Relaxed structures from a DFT study of the reaction GeH4(g) → GeH3* + H* (dissociative adsorption) at the two atoms of one dimer (bare Si and bare Si) on clean Si(001)-2×1, calculated in a cell of four dimers

They can include metastable forms and reference structures, such as a clean host or a free molecule. Learned potentials proposed many of the starting structures, and made any amorphous part.

A slab (GeH20Si56), relaxed in r2SCAN+rVV10 with the first 32 atoms held:
77
Lattice="10.8716 0 0 0 10.8716 0 0 0 25" pbc="T T F"
H 1.917 0.801 6
H 7.353 0.801 6
H 0.801 1.917 6
H 6.237 1.917 6
H 4.635 3.519 6
H 10.07 3.519 6
H 3.519 4.635 6
H 8.955 4.635 6
H 1.917 6.237 6
H 7.353 6.237 6
H 0.801 7.353 6
H 6.237 7.353 6
H 4.635 8.955 6
H 10.07 8.955 6
H 3.519 10.07 6
H 8.955 10.07 6
Si 2.718 0 6.968
Si 8.154 0 6.968
Si 0 2.718 6.968
Si 5.436 2.718 6.968
Si 2.718 5.436 6.968
Si 8.154 5.436 6.968
Si 0 8.154 6.968
Si 5.436 8.154 6.968
Si 4.077 1.359 8.327
Si 9.513 1.359 8.327
Si 1.359 4.077 8.327
Si 6.795 4.077 8.327
Si 4.077 6.795 8.327
Si 9.513 6.795 8.327
Si 1.359 9.513 8.327
Si 6.795 9.513 8.327
Si 5.447 0.014 9.684
Si 8.11 2.676 9.684
Si 2.76 2.76 9.682
Si 0.015 5.447 9.684
Si 5.423 5.423 9.684
Si 2.676 8.11 9.684
Si 8.2 8.2 9.678
Si 10.859 10.859 9.683
Si 1.377 1.377 10.941
Si 9.495 4.058 10.943
Si 6.818 6.818 10.934
Si 4.059 9.495 10.944
Si 6.772 1.342 11.141
Si 4.094 4.094 11.139
Si 1.342 6.772 11.141
Si 9.532 9.532 11.138
Si 10.869 2.711 12.27
Si 8.156 5.438 12.258
Si 5.439 8.154 12.259
Si 2.711 10.869 12.27
Si 10.865 8.143 12.543
Si 8.143 10.865 12.543
Si 5.432 2.721 12.551
Si 2.721 5.431 12.552
Si 3.924 1.351 13.802
Si 9.493 1.505 13.797
Si 1.351 3.925 13.803
Si 6.944 4.106 13.772
Si 9.347 6.802 13.802
Si 4.105 6.944 13.774
Si 6.802 9.347 13.802
Si 1.504 9.494 13.797
Si 0.67 0.672 14.526
Si 10.159 4.744 14.522
Si 4.744 10.16 14.521
Si 6.102 6.102 14.692
Si 2.239 2.239 15.239
Si 8.582 3.176 15.232
Si 3.175 8.584 15.232
Si 7.743 7.743 15.312
H 5.085 3.283 16.409
H 5.7 5.688 16.383
H 3.291 5.1 16.452
Ge 4.633 4.618 16.959
H 4.8 4.747 18.463
